Relaxed structures: Fm-3m CaSe(100) on P4/nmm LaOBr(001)

1 cell of CaSe(100) on 1 of LaOBr(001), with [01-1] along [100]; the film is strained by −1.0% and −1.0% in the plane and +0.6% along its normal. The learned potential PET-MAD placed the film on the substrate, for up to three pairs of terminations. DFT then relaxed up to 6 Å on each side of the interface, with the rest of the substrate held and the rest of the film rigid, and the same atoms of each slab alone.

The interface (6 Br, 7 Ca, 6 La, 6 O and 7 Se atoms), relaxed in r2SCAN+rVV10:
32
Lattice="4.1433 0 0 0 4.1433 0 0 0 56" pbc="T T F"
Br 2.07 0.003 7.548
La 0.003 2.072 9.136
O 0.007 0.002 10.333
O 2.076 2.072 10.331
La 2.073 0.003 11.534
Br 0 2.072 13.025
Br 2.072 0 15.051
La 0 2.072 16.544
O 0 0 17.738
O 2.072 2.072 17.738
La 2.072 0 18.933
Br 0 2.072 20.426
Br 2.072 0 22.451
La 0.001 2.071 23.944
O 2.073 2.07 25.136
O 0.002 4.142 25.136
La 2.074 4.142 26.338
Br 0.003 2.07 27.774
Se 2.082 4.134 30.539
Ca 0.011 2.062 30.713
Se 0.011 2.062 33.604
Ca 2.083 4.134 33.558
Ca 0.01 2.063 36.547
Se 2.082 4.135 36.547
Se 0.01 2.063 39.524
Ca 2.082 4.135 39.524
Ca 0.01 2.063 42.501
Se 2.082 4.135 42.501
Se 0.01 2.063 45.449
Ca 2.085 4.136 45.487
Ca 0.011 2.063 48.355
Se 2.083 4.134 48.471

The strained slab of Fm-3m CaSe(100) alone (7 Ca and 7 Se atoms), relaxed in r2SCAN+rVV10:
14
Lattice="4.1433 0 0 0 4.1433 0 0 0 32" pbc="T T F"
Se 2.086 4.129 7.055
Ca 0.014 2.057 7.171
Ca 2.085 4.13 10.032
Se 0.013 2.058 10.075
Ca 0.014 2.059 13.02
Se 2.086 4.131 13.02
Se 0.014 2.059 15.997
Ca 2.086 4.131 15.997
Ca 0.014 2.059 18.974
Se 2.086 4.131 18.974
Se 0.014 2.06 21.923
Ca 2.089 4.133 21.961
Ca 0.015 2.059 24.828
Se 2.087 4.131 24.945
